Relaxed point defects in LiAsO3 (R-3)

Each is one defect in a periodic cell, named by the atoms that it adds and removes. Nearby atoms may have rearranged, and its site needn't be the most stable one. Unless it was free, the lattice is the bulk crystal's, which may come from another functional.

One interstitial H atom (As16HLi16O48, charge +1), loosely relaxed in r2SCAN+rVV10:
81
Lattice="-4.8034 -8.3197 0 -9.6067 0 0 -4.8034 -2.7732 -9.3627" pbc="T T T"
Li -14.362 -8.269 -8.972
Li -7.205 -4.151 -8.97
Li -11.998 -4.14 -8.96
Li -9.589 -8.298 -8.946
O -13.475 -9.817 -8.088
O -16.168 -8.286 -8.109
O -11.379 -8.32 -8.067
O -13.531 -6.7 -8.066
O -8.723 -6.72 -8.08
O -11.07 -5.649 -8.077
O -6.249 -5.618 -8.059
O -8.978 -4.161 -8.078
O -11.145 -2.571 -8.058
O -6.348 -2.562 -8.084
O -8.653 -9.842 -8.004
O -13.734 -4.124 -7.992
As -11.989 -6.891 -7.12
As -7.186 -6.865 -7.126
As -9.577 -2.744 -7.12
As -4.859 -2.738 -7.125
As -12.017 -9.654 -6.965
As -16.727 -9.613 -7.016
As -9.595 -5.513 -6.97
As -14.383 -5.509 -6.932
O -15.226 -9.816 -6.037
O -10.45 -9.846 -6.01
O -7.79 -8.251 -6.026
O -12.614 -8.243 -6.005
O -15.321 -6.752 -6.005
O -10.516 -6.749 -6.013
O -12.853 -5.694 -5.989
O -8.057 -5.687 -6.013
O -10.199 -4.084 -6.01
O -5.4 -4.067 -5.972
O -8.103 -2.597 -6.016
O -12.833 -2.543 -5.858
Li -9.626 -8.233 -5.151
Li -14.389 -8.284 -5.108
Li -11.914 -4.251 -5.062
Li -7.239 -4.143 -5.116
H -3.386 -1.997 -5.029
Li -7.185 -6.956 -4.254
Li -12.03 -6.975 -4.249
Li -4.96 -2.957 -4.16
Li -9.588 -2.803 -4.246
O -3.912 -1.306 -3.459
O -11.091 -8.517 -3.418
O -6.283 -8.499 -3.389
O -13.802 -7.002 -3.38
O -8.994 -7.024 -3.426
O -11.158 -5.416 -3.392
O -6.344 -5.397 -3.381
O -8.694 -4.35 -3.388
O -3.88 -4.341 -3.377
O -11.371 -2.86 -3.385
O -6.642 -2.857 -3.392
O -8.755 -1.238 -3.383
As -9.613 -5.599 -2.452
As -4.812 -5.581 -2.423
As -7.222 -1.427 -2.438
As -2.386 -1.436 -2.441
As -14.415 -8.351 -2.271
As -9.617 -8.373 -2.325
As -12.01 -4.209 -2.264
As -7.225 -4.203 -2.262
O -8.084 -8.55 -1.375
O -10.225 -6.957 -1.361
O -5.719 -1.298 -1.362
O -12.866 -8.529 -1.322
O -5.425 -6.932 -1.316
O -8.141 -5.458 -1.324
O -12.94 -5.444 -1.31
O -10.47 -4.392 -1.324
O -5.675 -4.365 -1.319
O -7.836 -2.772 -1.316
O -3.012 -2.775 -1.329
O -10.533 -1.276 -1.313
Li -11.987 -6.967 -0.513
Li -7.225 -6.98 -0.476
Li -9.623 -2.818 -0.465
Li -4.805 -2.804 -0.464

One interstitial H atom (As16HLi16O48, charge -1), loosely relaxed in r2SCAN+rVV10:
81
Lattice="-4.8034 -8.3197 0 -9.6067 0 0 -4.8034 -2.7732 -9.3627" pbc="T T T"
Li -9.572 -8.375 -8.957
Li -14.43 -8.323 -9.018
Li -12.005 -4.174 -8.951
Li -7.208 -4.165 -8.944
O -16.209 -8.388 -8.058
O -11.377 -8.387 -8.052
O -13.534 -6.797 -8.078
O -8.746 -6.773 -8.054
O -11.086 -5.703 -8.064
O -6.279 -5.728 -8.07
O -13.794 -4.221 -8.051
O -13.487 -9.858 -8.05
O -8.694 -9.885 -8.026
O -8.985 -4.204 -8.048
O -11.15 -2.622 -8.047
O -6.343 -2.631 -8.018
As -11.998 -6.955 -7.107
As -7.211 -6.964 -7.107
As -9.608 -2.785 -7.097
As -4.801 -2.807 -7.079
As -14.406 -5.599 -6.989
As -9.609 -5.56 -6.951
As -16.817 -9.737 -6.934
As -12.009 -9.728 -6.935
O -15.272 -9.892 -5.994
O -10.467 -9.915 -5.964
O -12.619 -8.301 -5.992
O -7.832 -8.31 -5.989
O -15.325 -6.832 -6.009
O -10.521 -6.821 -6.012
O -12.872 -5.745 -6.014
O -8.066 -5.745 -5.997
O -5.457 -4.195 -6.008
O -10.222 -4.138 -5.997
O -12.933 -2.676 -5.97
O -8.133 -2.645 -5.98
Li -14.412 -8.335 -5.072
Li -9.605 -8.297 -5.078
Li -7.285 -4.186 -5.083
Li -11.933 -4.174 -4.94
H -4.801 -4.662 -4.5
Li -7.21 -6.951 -4.217
Li -11.986 -6.911 -4.195
Li -9.607 -2.712 -4.207
Li -4.836 -2.593 -4.179
O -4.224 -4.439 -3.725
O -11.015 -5.422 -3.515
O -11.067 -8.453 -3.38
O -6.264 -8.401 -3.362
O -8.949 -6.978 -3.382
O -8.672 -4.252 -3.394
O -6.59 -2.787 -3.379
O -11.32 -2.625 -3.386
O -8.725 -1.182 -3.375
O -13.79 -6.971 -3.349
O -6.433 -5.422 -3.33
O -3.93 -1.182 -3.334
As -9.619 -5.531 -2.488
As -4.844 -5.573 -2.369
As -7.193 -1.362 -2.42
As -2.368 -1.326 -2.384
As -7.226 -4.149 -2.269
As -14.405 -8.3 -2.248
As -9.585 -8.283 -2.249
As -11.994 -4.07 -2.157
O -12.851 -8.477 -1.305
O -8.054 -8.376 -1.314
O -10.241 -6.872 -1.331
O -5.528 -6.929 -1.316
O -8.142 -5.383 -1.321
O -10.398 -4.341 -1.291
O -5.682 -4.282 -1.341
O -7.821 -2.708 -1.313
O -10.478 -1.196 -1.281
O -5.715 -1.224 -1.304
O -13.142 -5.553 -1.167
O -2.961 -2.491 -1.137
Li -12.023 -6.922 -0.475
Li -9.608 -2.755 -0.498
Li -4.763 -2.74 -0.462
Li -7.247 -6.872 -0.449

One interstitial H atom (As16HLi16O48, atomic moments summing to 0.9 μB), loosely relaxed in r2SCAN+rVV10:
81
Lattice="-4.8034 -8.3197 0 -9.6067 0 0 -4.8034 -2.7732 -9.3627" pbc="T T T"
Li -14.414 -8.335 -8.96
Li -9.572 -8.347 -8.954
Li -12.002 -4.169 -8.928
Li -7.213 -4.179 -8.937
O -16.206 -8.381 -8.063
O -13.531 -6.788 -8.068
O -8.742 -6.773 -8.057
O -11.08 -5.704 -8.062
O -6.279 -5.713 -8.063
O -8.984 -4.208 -8.052
O -13.478 -9.86 -8.047
O -8.686 -9.874 -8.04
O -11.373 -8.384 -8.047
O -13.794 -4.218 -8.047
O -11.144 -2.616 -8.047
O -6.338 -2.633 -8.017
As -11.992 -6.953 -7.104
As -7.206 -6.957 -7.106
As -9.603 -2.787 -7.099
As -4.793 -2.797 -7.085
As -14.405 -5.594 -6.977
As -16.81 -9.73 -6.937
As -12.002 -9.726 -6.93
As -9.604 -5.559 -6.949
O -15.269 -9.894 -5.99
O -10.458 -9.91 -5.965
O -12.615 -8.298 -5.99
O -7.824 -8.304 -5.991
O -15.323 -6.828 -6.006
O -10.522 -6.806 -5.995
O -12.869 -5.74 -6.004
O -8.064 -5.744 -5.996
O -5.424 -4.186 -5.976
O -10.215 -4.138 -5.991
O -12.928 -2.664 -5.974
O -8.129 -2.644 -5.98
Li -14.407 -8.338 -5.101
Li -9.606 -8.294 -5.108
Li -7.268 -4.183 -5.105
Li -11.93 -4.17 -5.03
H -4.669 -4.568 -4.531
Li -7.226 -6.957 -4.245
Li -12 -6.918 -4.216
Li -9.607 -2.73 -4.235
Li -4.877 -2.558 -4.221
O -4.182 -4.386 -3.672
O -11.083 -8.458 -3.373
O -6.28 -8.423 -3.359
O -13.809 -6.968 -3.367
O -8.985 -6.973 -3.378
O -11.094 -5.38 -3.408
O -8.702 -4.271 -3.372
O -6.614 -2.796 -3.379
O -11.357 -2.704 -3.367
O -8.745 -1.191 -3.367
O -6.439 -5.418 -3.348
O -3.938 -1.182 -3.346
As -9.605 -5.551 -2.445
As -4.866 -5.565 -2.421
As -7.209 -1.372 -2.415
As -2.393 -1.337 -2.394
As -14.412 -8.307 -2.251
As -7.234 -4.147 -2.266
As -9.608 -8.301 -2.247
As -11.941 -4.097 -2.165
O -12.867 -8.478 -1.305
O -8.069 -8.425 -1.305
O -10.239 -6.882 -1.313
O -5.461 -6.901 -1.3
O -13.047 -5.437 -1.306
O -8.141 -5.394 -1.309
O -10.422 -4.339 -1.264
O -5.68 -4.303 -1.349
O -7.829 -2.719 -1.304
O -10.512 -1.212 -1.286
O -5.729 -1.236 -1.304
O -2.997 -2.6 -1.21
Li -12.029 -6.92 -0.455
Li -7.224 -6.9 -0.429
Li -4.801 -2.757 -0.438
Li -9.595 -2.744 -0.443
